Relaxed surfaces of Zr4Pt2N (Fd-3m)

Miller indices refer to the conventional cell with roughly a = 12.5 Å. A slab's termination, or an adsorbate's site, needn't be the most stable one. Unless it was free, the lattice is the bulk crystal's, which may come from another functional.

A (100) slab with N4Zr12 beyond the crystal's formula (16 N, 24 Pt and 60 Zr atoms), relaxed in r2SCAN:
100
Lattice="8.8487 0 0 0 17.6974 0 0 0 28.9491" pbc="T T F"
Zr 2.212 0 7.966
N 0.108 0 8.561
N 4.316 0 8.561
Zr 6.637 0 9.109
Zr 0.578 1.659 9.886
Zr 3.846 1.659 9.886
Zr 0.578 16.038 9.886
Zr 3.846 16.038 9.886
Zr 0.727 7.034 9.968
Zr 3.697 7.034 9.968
Zr 0.727 10.664 9.968
Zr 3.697 10.664 9.968
Zr 2.212 4.374 10.77
Zr 2.212 13.324 10.77
Pt 4.906 4.514 10.923
Pt 8.367 4.514 10.923
Pt 4.906 13.184 10.923
Pt 8.367 13.184 10.923
Zr 6.637 2.354 11.152
Zr 6.637 15.344 11.152
Zr 6.637 6.643 11.276
Zr 6.637 11.054 11.276
N 2.212 2.2 11.408
N 2.212 15.498 11.408
N 2.212 6.612 11.492
N 2.212 11.085 11.492
Pt 4.928 8.849 11.65
Pt 8.345 8.849 11.65
Pt 5.056 0 11.802
Pt 8.217 0 11.802
Zr 2.212 0 12.072
Zr 2.212 8.849 12.17
Zr 0.59 2.783 12.956
Zr 3.834 2.783 12.956
Zr 0.616 6.019 12.972
Zr 3.809 6.019 12.972
Zr 0.616 11.678 12.972
Zr 3.809 11.678 12.972
Zr 0.59 14.915 12.956
Zr 3.834 14.915 12.956
Zr 6.637 4.402 13.665
Zr 6.637 13.296 13.665
Pt 6.637 1.655 13.994
Pt 6.637 7.165 13.986
Pt 6.637 10.533 13.986
Pt 6.637 16.042 13.994
Zr 0 0 14.475
Zr 4.424 0 14.475
N 0 4.391 14.475
N 4.424 4.391 14.475
Zr 0 8.849 14.475
Zr 4.424 8.849 14.475
N 0 13.306 14.475
N 4.424 13.306 14.475
Pt 2.212 1.655 14.955
Pt 2.212 7.165 14.963
Pt 2.212 10.533 14.963
Pt 2.212 16.042 14.955
Zr 2.212 4.402 15.284
Zr 2.212 13.296 15.284
Zr 5.014 2.783 15.993
Zr 8.259 2.783 15.993
Zr 5.04 6.019 15.977
Zr 8.233 6.019 15.977
Zr 5.04 11.678 15.977
Zr 8.233 11.678 15.977
Zr 5.014 14.915 15.993
Zr 8.259 14.915 15.993
Zr 6.637 8.849 16.779
Zr 6.637 0 16.877
Pt 0.632 0 17.147
Pt 3.793 0 17.147
Pt 0.503 8.849 17.3
Pt 3.921 8.849 17.3
N 6.637 2.2 17.542
N 6.637 6.612 17.458
N 6.637 11.085 17.458
N 6.637 15.498 17.542
Zr 2.212 6.643 17.673
Zr 2.212 11.054 17.673
Zr 2.212 2.354 17.797
Zr 2.212 15.344 17.797
Pt 0.481 4.514 18.026
Pt 3.943 4.514 18.026
Pt 0.481 13.184 18.026
Pt 3.943 13.184 18.026
Zr 6.637 4.374 18.179
Zr 6.637 13.324 18.179
Zr 5.152 7.034 18.981
Zr 8.121 7.034 18.981
Zr 5.152 10.664 18.981
Zr 8.121 10.664 18.981
Zr 5.002 1.659 19.064
Zr 8.271 1.659 19.064
Zr 5.002 16.038 19.064
Zr 8.271 16.038 19.064
Zr 2.212 0 19.84
N 4.533 0 20.388
N 8.74 0 20.388
Zr 6.637 0 20.983

A (100) slab with NPt2 beyond the crystal's formula (20 N, 40 Pt and 76 Zr atoms), relaxed in r2SCAN:
136
Lattice="8.8487 0 0 0 17.6974 0 0 0 30.6425" pbc="T T F"
Zr 2.886 4.687 7.748
Zr 5.962 4.687 7.748
Zr 4.424 1.933 8.497
Zr 4.424 11.162 8.518
Pt 1.529 2.366 8.813
Pt 7.32 2.366 8.813
Zr 0 0.005 8.941
Zr 0 8.658 8.92
Pt 1.415 11.109 8.874
Pt 7.433 11.109 8.874
Zr 0 13.52 8.966
N 4.424 4.291 9.162
Zr 0 4.658 9.208
N 4.424 0.059 9.334
Pt 1.82 6.646 9.302
Pt 7.029 6.646 9.302
N 4.424 9.126 9.263
N 4.424 13.173 9.293
Zr 4.424 6.993 9.467
Zr 4.424 15.498 9.61
Pt 1.526 15.582 9.811
Pt 7.323 15.582 9.811
Zr 2.753 9.502 10.574
Zr 6.096 9.502 10.574
Zr 2.771 12.771 10.59
Zr 6.078 12.771 10.59
Zr 2.747 0.519 10.672
Zr 6.102 0.519 10.672
Zr 2.85 3.791 10.708
Zr 5.998 3.791 10.708
Zr 0 11.117 11.404
Zr 0 2.204 11.463
Pt 0 8.336 11.633
Pt 0 13.851 11.722
Pt 0 17.188 11.759
Pt 0 4.941 11.893
Zr 2.183 6.652 12.051
Zr 6.665 6.652 12.051
N 2.196 2.192 12.243
N 6.652 2.192 12.243
N 2.173 11.086 12.171
N 6.676 11.086 12.171
Zr 2.321 15.488 12.322
Zr 6.528 15.488 12.322
Pt 4.424 8.276 12.53
Pt 4.424 5.067 12.631
Pt 4.424 13.75 12.599
Pt 4.424 17.233 12.671
Zr 4.424 11.05 12.864
Zr 4.424 2.208 12.962
Zr 1.594 9.437 13.686
Zr 7.255 9.437 13.686
Zr 1.603 12.686 13.738
Zr 7.246 12.686 13.738
Zr 1.597 0.597 13.807
Zr 7.252 0.597 13.807
Zr 1.609 3.804 13.792
Zr 7.24 3.804 13.792
Zr 0 6.631 14.523
Zr 0 15.492 14.625
Pt 2.743 6.619 14.845
Pt 6.105 6.619 14.845
Pt 2.76 15.514 15.033
Pt 6.089 15.514 15.033
Zr 4.424 8.809 15.236
N 0 4.424 15.321
Zr 4.424 4.424 15.321
N 0 8.845 15.262
N 0 13.273 15.321
Zr 4.424 13.273 15.321
N 0 0.004 15.38
Zr 4.424 0.04 15.407
Pt 2.76 11.032 15.61
Pt 6.089 11.032 15.61
Pt 2.743 2.23 15.798
Pt 6.105 2.23 15.798
Zr 0 11.054 16.018
Zr 0 2.218 16.119
Zr 1.597 8.252 16.836
Zr 7.252 8.252 16.836
Zr 1.609 5.045 16.85
Zr 7.24 5.045 16.85
Zr 1.603 13.86 16.904
Zr 7.246 13.86 16.904
Zr 1.594 17.109 16.957
Zr 7.255 17.109 16.957
Zr 4.424 6.641 17.681
Zr 4.424 15.497 17.779
Pt 4.424 3.781 18.012
Pt 4.424 9.313 17.971
Pt 4.424 12.796 18.043
Pt 4.424 0.573 18.113
Zr 2.321 11.058 18.32
Zr 6.528 11.058 18.32
N 2.196 6.656 18.4
N 6.652 6.656 18.4
N 2.173 15.46 18.472
N 6.676 15.46 18.472
Zr 2.183 2.197 18.592
Zr 6.665 2.197 18.592
Pt 0 3.908 18.749
Pt 0 9.359 18.883
Pt 0 12.695 18.92
Pt 0 0.513 19.009
Zr 0 6.645 19.18
Zr 0 15.429 19.238
Zr 2.85 5.058 19.934
Zr 5.998 5.058 19.934
Zr 2.747 8.33 19.971
Zr 6.102 8.33 19.971
Zr 2.771 13.775 20.052
Zr 6.078 13.775 20.052
Zr 2.753 17.044 20.069
Zr 6.096 17.044 20.069
Pt 1.526 10.964 20.831
Pt 7.323 10.964 20.831
Zr 4.424 11.048 21.032
Zr 4.424 1.856 21.176
Pt 1.82 2.203 21.341
Pt 7.029 2.203 21.341
N 4.424 8.789 21.309
N 4.424 13.373 21.349
Zr 0 4.191 21.434
N 4.424 17.42 21.379
N 4.424 4.558 21.48
Zr 0 0.191 21.722
Zr 0 8.844 21.702
Zr 0 13.026 21.676
Pt 1.529 6.483 21.829
Pt 7.32 6.483 21.829
Pt 1.415 15.437 21.768
Pt 7.433 15.437 21.768
Zr 4.424 6.915 22.146
Zr 4.424 15.384 22.124
Zr 2.886 4.161 22.895
Zr 5.962 4.161 22.895

A (100) slab with Pt4 beyond the crystal's formula (18 N, 40 Pt and 72 Zr atoms), relaxed in r2SCAN:
130
Lattice="8.8487 0 0 0 17.6974 0 0 0 28.9491" pbc="T T F"
Zr 0 15.093 7.62
Zr 0 6.716 7.686
Pt 2.89 15.413 8.018
Pt 5.958 15.413 8.018
Zr 4.424 0.046 8.097
Pt 3.036 6.568 8.076
Pt 5.812 6.568 8.076
Zr 4.424 8.97 8.098
Zr 4.424 13.126 8.103
Zr 4.424 3.907 8.403
N 0 4.688 8.406
N 0 8.708 8.458
N 0 13.276 8.466
Zr 0 2.604 8.564
Pt 2.543 1.915 8.663
Pt 6.305 1.915 8.663
Zr 0 11.023 8.76
Pt 2.896 11.031 8.93
Pt 5.953 11.031 8.93
Zr 1.663 5.055 9.766
Zr 7.186 5.055 9.766
Zr 1.66 8.306 9.751
Zr 7.188 8.306 9.751
Zr 1.679 13.749 9.819
Zr 7.169 13.749 9.819
Zr 1.655 17.049 9.755
Zr 7.193 17.049 9.755
Zr 4.424 6.625 10.6
Zr 4.424 15.473 10.59
Pt 4.424 9.363 10.848
Pt 4.424 0.534 10.857
Pt 4.424 12.741 10.875
Pt 4.424 3.845 11.039
Zr 2.149 2.209 11.267
Zr 6.7 2.209 11.267
N 2.231 15.459 11.346
N 6.617 15.459 11.346
N 2.249 6.641 11.353
N 6.6 6.641 11.353
Zr 2.133 11.038 11.448
Zr 6.716 11.038 11.448
Pt 0 0.463 11.708
Pt 0 3.905 11.71
Pt 0 9.324 11.753
Pt 0 12.752 11.81
Zr 0 6.632 12.042
Zr 0 15.457 12.053
Zr 2.812 5.016 12.908
Zr 6.037 5.016 12.908
Zr 2.827 8.251 12.899
Zr 6.021 8.251 12.899
Zr 2.833 13.877 12.922
Zr 6.016 13.877 12.922
Zr 2.826 17.096 12.892
Zr 6.023 17.096 12.892
Zr 4.424 2.192 13.703
Zr 4.424 11.062 13.754
Pt 1.685 2.184 14.069
Pt 7.163 2.184 14.069
Pt 1.655 11.074 14.147
Pt 7.194 11.074 14.147
Zr 0 4.373 14.428
Zr 0 0 14.475
N 4.424 0 14.475
N 4.424 4.424 14.478
Zr 0 8.849 14.475
N 4.424 8.849 14.475
Zr 0 13.324 14.521
N 4.424 13.274 14.471
Pt 1.655 6.623 14.802
Pt 7.194 6.623 14.802
Pt 1.685 15.513 14.88
Pt 7.163 15.513 14.88
Zr 4.424 6.636 15.195
Zr 4.424 15.506 15.246
Zr 2.833 3.82 16.027
Zr 6.016 3.82 16.027
Zr 2.812 12.682 16.041
Zr 6.037 12.682 16.041
Zr 2.826 0.602 16.057
Zr 6.023 0.602 16.057
Zr 2.827 9.446 16.05
Zr 6.021 9.446 16.05
Zr 0 2.241 16.896
Zr 0 11.066 16.907
Pt 0 4.946 17.139
Pt 0 8.373 17.196
Pt 0 13.793 17.239
Pt 0 17.234 17.241
Zr 2.133 6.66 17.501
Zr 6.716 6.66 17.501
N 2.231 2.238 17.603
N 6.617 2.238 17.603
N 2.249 11.056 17.596
N 6.6 11.056 17.596
Zr 2.149 15.488 17.682
Zr 6.7 15.488 17.682
Pt 4.424 13.853 17.91
Pt 4.424 4.957 18.074
Pt 4.424 8.334 18.101
Pt 4.424 17.163 18.092
Zr 4.424 11.072 18.349
Zr 4.424 2.225 18.359
Zr 1.679 3.948 19.13
Zr 7.169 3.948 19.13
Zr 1.655 0.648 19.194
Zr 7.193 0.648 19.194
Zr 1.66 9.391 19.198
Zr 7.188 9.391 19.198
Zr 1.663 12.642 19.183
Zr 7.186 12.642 19.183
Pt 2.896 6.667 20.019
Pt 5.953 6.667 20.019
Zr 0 6.674 20.189
Pt 2.543 15.783 20.286
Pt 6.305 15.783 20.286
Zr 0 15.094 20.385
N 0 4.422 20.483
N 0 8.989 20.492
N 0 13.01 20.543
Zr 4.424 13.79 20.546
Zr 4.424 4.572 20.846
Pt 2.89 2.284 20.931
Pt 5.958 2.284 20.931
Zr 4.424 8.728 20.851
Pt 3.036 11.129 20.873
Pt 5.812 11.129 20.873
Zr 4.424 17.651 20.852
Zr 0 2.605 21.329
Zr 0 10.981 21.263

A (100) slab with Pt4Zr4 beyond the crystal's formula (6 N, 16 Pt and 28 Zr atoms), relaxed in r2SCAN:
50
Lattice="8.8487 0 0 0 8.8487 0 0 0 25.8206" pbc="T T F"
Zr 6.555 0.234 7.661
Pt 0.816 0.095 8.051
Pt 3.692 0.077 8.079
Zr 2.267 6.507 8.123
Zr 2.184 2.565 8.267
N 6.6 2.08 8.489
Pt 0.336 4.642 8.548
Zr 6.568 4.179 8.718
Pt 3.897 4.522 8.985
Zr 8.332 7.28 9.678
Zr 8.314 1.648 9.808
Zr 4.998 7.248 9.802
Zr 4.969 1.668 9.907
Zr 2.231 0.03 10.586
Pt 2.335 6.118 10.865
Pt 2.348 2.769 10.972
Zr 0.11 4.424 11.174
N 0.056 0.013 11.317
N 4.429 0.012 11.394
Zr 4.657 4.436 11.544
Pt 6.781 6.158 11.546
Pt 6.768 2.73 11.863
Zr 6.664 0.009 12.094
Zr 0.63 7.211 12.815
Zr 0.626 1.586 12.91
Zr 3.806 7.255 12.91
Zr 3.85 1.582 13.006
Zr 2.203 4.397 13.727
Pt 8.33 4.293 13.957
Pt 4.903 4.28 14.275
Zr 6.625 6.404 14.276
N 2.201 6.632 14.427
N 2.199 2.156 14.504
Zr 6.637 2.102 14.647
Pt 8.292 8.713 14.849
Pt 4.943 8.726 14.956
Zr 2.182 8.83 15.234
Zr 0.544 6.091 15.914
Zr 0.564 2.747 16.013
Zr 3.813 6.063 16.019
Zr 3.781 2.729 16.142
Pt 6.538 7.164 16.835
Zr 6.882 4.493 17.102
Pt 6.419 1.876 17.273
N 0.133 4.461 17.331
Zr 8.496 0.028 17.553
Pt 2.135 7.369 17.742
Zr 4.554 8.794 17.698
Pt 2.117 1.396 17.77
Zr 1.978 4.506 18.16

A (100) slab with NPt2Zr2 beyond the crystal's formula (8 N, 16 Pt and 30 Zr atoms), relaxed in r2SCAN:
54
Lattice="8.8487 0 0 0 8.8487 0 0 0 27.514" pbc="T T F"
Zr 5.079 6.341 7.821
Zr 6.757 0.134 8.521
Pt 3.695 8.663 8.783
Zr 2.269 2.316 8.918
Pt 0.768 8.808 8.903
Zr 2.116 6.415 9.073
N 6.562 6.733 9.135
N 6.665 2.061 9.293
Pt 3.967 4.447 9.309
Zr 6.731 4.217 9.609
Pt 0.641 4.314 9.853
Zr 4.925 1.606 10.548
Zr 8.198 7.143 10.611
Zr 8.31 1.604 10.678
Zr 4.968 7.24 10.709
Zr 2.188 8.819 11.419
Pt 2.152 2.728 11.688
Pt 2.116 6.097 11.806
Zr 4.335 4.426 12.057
N 4.366 0.01 12.187
N 8.839 8.822 12.219
Zr 8.678 4.409 12.355
Pt 6.515 2.71 12.49
Pt 6.526 6.109 12.652
Zr 6.628 0.002 12.936
Zr 3.806 1.641 13.716
Zr 0.621 1.591 13.757
Zr 0.572 7.255 13.798
Zr 3.795 7.266 13.757
Zr 2.21 4.433 14.578
Pt 4.952 4.535 14.862
Pt 8.351 4.546 15.024
Zr 6.652 2.382 15.159
N 2.239 2.222 15.295
N 2.202 6.695 15.327
Zr 6.635 6.726 15.457
Pt 4.964 0.096 15.708
Pt 8.333 0.06 15.826
Zr 2.242 0.024 16.095
Zr 0.608 2.751 16.836
Zr 3.821 6.093 16.805
Zr 3.918 2.863 16.903
Zr 0.606 6.136 16.966
Pt 6.746 1.571 17.661
Zr 6.844 4.33 17.905
N 0.151 4.396 18.22
Pt 6.614 7.094 18.205
Zr 4.646 0.096 18.441
N 4.328 4.499 18.379
Pt 2.252 1.444 18.611
Zr 8.745 8.792 18.596
Pt 2.398 7.365 18.731
Zr 2.078 4.304 18.993
Zr 4.72 5.982 19.693

A (100) slab with N2Pt4Zr2 beyond the crystal's formula (20 N, 40 Pt and 74 Zr atoms), relaxed in r2SCAN:
134
Lattice="8.8487 0 0 0 17.6974 0 0 0 30.6425" pbc="T T F"
Zr 2.861 4.613 7.768
Zr 4.478 1.955 8.513
Zr 4.459 11.084 8.528
Pt 1.456 2.331 8.77
Pt 7.353 2.205 8.913
Pt 1.371 11.062 8.883
Pt 7.398 11.053 8.893
Zr 8.839 17.599 8.934
Zr 8.847 8.6 8.965
Zr 8.8 13.469 8.954
N 4.311 4.213 9.097
Zr 8.74 4.621 9.052
Pt 1.788 6.546 9.214
N 4.393 0.042 9.321
N 4.445 9.029 9.286
N 4.415 13.089 9.282
Zr 4.488 6.881 9.544
Zr 4.39 15.519 9.584
Pt 1.524 15.507 9.742
Pt 7.272 15.525 9.819
Pt 7.198 6.662 9.866
Zr 2.726 9.456 10.537
Zr 2.703 0.529 10.607
Zr 5.95 3.873 10.559
Zr 6.058 9.453 10.645
Zr 2.749 12.733 10.552
Zr 6.042 12.749 10.6
Zr 6.056 0.516 10.685
Zr 2.71 3.763 10.672
Zr 8.778 2.2 11.423
Zr 8.828 11.085 11.413
Pt 8.726 8.319 11.704
Pt 8.798 13.832 11.714
Pt 8.783 17.157 11.725
Pt 8.706 4.946 11.787
Zr 2.064 6.64 11.958
N 2.113 2.183 12.176
N 6.589 2.208 12.22
N 2.143 11.072 12.154
N 6.644 11.075 12.203
Zr 2.263 15.478 12.259
Zr 6.474 15.485 12.341
Zr 6.393 6.632 12.374
Pt 4.244 4.944 12.558
Pt 4.254 8.337 12.56
Pt 4.371 13.745 12.593
Pt 4.354 17.221 12.648
Zr 4.388 2.214 12.911
Zr 4.396 11.055 12.876
Zr 1.547 0.59 13.735
Zr 1.539 3.842 13.736
Zr 1.583 9.424 13.682
Zr 1.583 12.682 13.725
Zr 7.23 12.68 13.747
Zr 7.211 0.604 13.809
Zr 7.192 3.79 13.778
Zr 7.24 9.461 13.758
Zr 8.844 6.633 14.551
Zr 8.829 15.484 14.609
Pt 2.77 6.618 14.777
Pt 2.768 15.497 14.968
Pt 6.116 6.624 15.072
Pt 6.097 15.504 15.051
N 8.83 0 15.344
N 0 4.424 15.321
Zr 4.424 4.424 15.321
N 0.019 8.849 15.299
Zr 4.43 8.816 15.271
N 0 13.273 15.321
Zr 4.424 13.273 15.321
Zr 4.419 0.033 15.372
Pt 2.732 2.224 15.571
Pt 2.752 11.042 15.591
Pt 6.08 11.049 15.675
Pt 6.079 2.23 15.866
Zr 0.02 11.062 16.033
Zr 0.005 2.216 16.092
Zr 1.638 8.245 16.834
Zr 7.309 5.007 16.907
Zr 1.656 5.058 16.864
Zr 7.302 8.259 16.908
Zr 1.619 13.866 16.896
Zr 7.265 13.865 16.918
Zr 1.609 17.085 16.885
Zr 7.266 17.122 16.96
Zr 4.461 6.635 17.731
Zr 4.453 15.491 17.767
Pt 4.495 9.325 17.995
Pt 4.477 12.801 18.05
Pt 4.595 0.512 18.082
Pt 4.605 3.904 18.085
Zr 2.455 2.217 18.268
Zr 2.375 11.061 18.301
N 2.259 6.641 18.422
Zr 6.586 11.068 18.383
N 2.205 15.471 18.439
N 6.736 6.666 18.467
N 6.705 15.474 18.489
Zr 6.785 2.209 18.684
Pt 0.123 0.53 18.938
Pt 0.142 3.903 18.855
Pt 0.065 9.389 18.917
Pt 0.051 12.714 18.929
Zr 0.071 6.648 19.219
Zr 0.02 15.461 19.229
Zr 6.139 5.085 19.97
Zr 2.792 8.333 19.958
Zr 6.146 8.32 20.035
Zr 2.807 13.797 20.042
Zr 2.791 17.094 19.997
Zr 2.899 4.975 20.083
Zr 6.1 13.813 20.09
Zr 6.123 17.091 20.106
Pt 1.651 2.187 20.777
Pt 1.577 11.022 20.823
Pt 7.325 11.039 20.9
Zr 4.361 1.967 21.098
Zr 4.458 11.027 21.058
N 4.456 8.807 21.321
Pt 7.06 2.303 21.429
N 4.433 13.457 21.36
N 4.404 17.517 21.357
N 4.538 4.636 21.545
Zr 0.109 4.228 21.59
Zr 0.001 0.249 21.678
Pt 1.496 6.644 21.729
Zr 0.01 8.947 21.709
Zr 0.049 13.078 21.688
Pt 1.451 15.493 21.749
Pt 7.477 15.485 21.759
Pt 7.392 6.517 21.872
Zr 4.37 6.894 22.129
Zr 4.39 15.463 22.115
Zr 5.988 4.235 22.874

A (100) slab with NPt2 beyond the crystal's formula (8 N, 16 Pt and 28 Zr atoms), relaxed in r2SCAN:
52
Lattice="8.8487 0 0 0 8.8487 0 0 0 25.8206" pbc="T T F"
Zr 6.637 0 7.692
Pt 0.782 0 8.042
Pt 3.642 0 8.042
Zr 2.212 2.388 8.085
Zr 2.212 6.461 8.085
N 6.637 2.04 8.45
N 6.637 6.808 8.45
Zr 6.637 4.424 8.737
Pt 0.639 4.424 8.896
Pt 3.785 4.424 8.896
Zr 4.984 1.662 9.736
Zr 8.289 1.662 9.736
Zr 4.984 7.187 9.736
Zr 8.289 7.187 9.736
Zr 2.212 0 10.578
Pt 2.212 2.748 10.848
Pt 2.212 6.1 10.848
N 0.034 0 11.346
N 4.39 0 11.346
Zr 4.499 4.424 11.429
Zr 8.774 4.424 11.429
Pt 6.637 2.699 11.706
Pt 6.637 6.15 11.706
Zr 6.637 0 12.035
Zr 0.611 1.601 12.91
Zr 3.814 1.601 12.91
Zr 0.611 7.247 12.91
Zr 3.814 7.247 12.91
Zr 2.212 4.424 13.786
Pt 4.911 4.424 14.115
Pt 8.362 4.424 14.115
Zr 6.637 2.286 14.391
Zr 6.637 6.562 14.391
N 2.212 2.178 14.475
N 2.212 6.671 14.475
Pt 4.96 0 14.973
Pt 8.313 0 14.973
Zr 2.212 0 15.242
Zr 0.55 2.772 16.085
Zr 3.874 2.772 16.085
Zr 0.55 6.076 16.085
Zr 3.874 6.076 16.085
Pt 6.637 1.573 16.924
Pt 6.637 7.276 16.924
Zr 6.637 4.424 17.084
N 0.172 4.424 17.371
N 4.252 4.424 17.371
Zr 4.6 0 17.736
Zr 8.673 0 17.736
Pt 2.212 1.43 17.779
Pt 2.212 7.418 17.779
Zr 2.212 4.424 18.128

A (100) slab (8 N, 16 Pt and 32 Zr atoms), relaxed in r2SCAN:
56
Lattice="8.8487 0 0 0 8.8487 0 0 0 27.514" pbc="T T F"
Zr 5.067 2.689 7.869
Zr 8.206 6.16 7.869
Zr 6.637 0 8.601
Pt 3.771 0.177 8.75
Pt 0.653 8.672 8.75
Zr 2.018 2.256 8.957
Zr 2.406 6.593 8.957
N 6.542 2.167 9.192
N 6.731 6.681 9.192
Pt 3.806 4.301 9.511
Pt 0.618 4.547 9.511
Zr 6.637 4.424 9.805
Zr 8.248 1.656 10.599
Zr 5.025 7.192 10.599
Zr 4.941 1.601 10.763
Zr 8.332 7.248 10.763
Zr 2.212 0 11.385
Pt 2.225 2.73 11.709
Pt 2.199 6.119 11.709
N 0.019 0.026 12.209
Zr 0.018 4.417 12.206
Zr 4.406 4.432 12.206
N 4.406 8.823 12.209
Pt 6.643 2.765 12.588
Pt 6.631 6.084 12.588
Zr 6.637 0 12.927
Zr 0.618 1.59 13.708
Zr 3.806 7.259 13.708
Zr 3.802 1.594 13.806
Zr 0.623 7.255 13.806
Zr 2.212 4.424 14.587
Pt 4.977 4.418 14.926
Pt 8.296 4.43 14.926
N 2.238 2.194 15.305
Zr 6.629 2.194 15.308
N 2.186 6.655 15.305
Zr 6.644 6.655 15.308
Pt 8.331 0.013 15.805
Pt 4.942 8.836 15.805
Zr 2.212 0 16.129
Zr 0.611 2.729 16.751
Zr 3.813 6.12 16.751
Zr 3.869 2.813 16.915
Zr 0.556 6.035 16.915
Zr 6.637 4.424 17.709
Pt 6.76 1.594 18.003
Pt 6.513 7.255 18.003
N 0.045 4.33 18.322
N 4.38 4.519 18.322
Zr 4.468 0.194 18.557
Zr 8.805 8.655 18.557
Pt 2.036 1.559 18.764
Pt 2.389 7.289 18.764
Zr 2.212 4.424 18.913
Zr 8.372 2.855 19.645
Zr 4.901 5.993 19.645
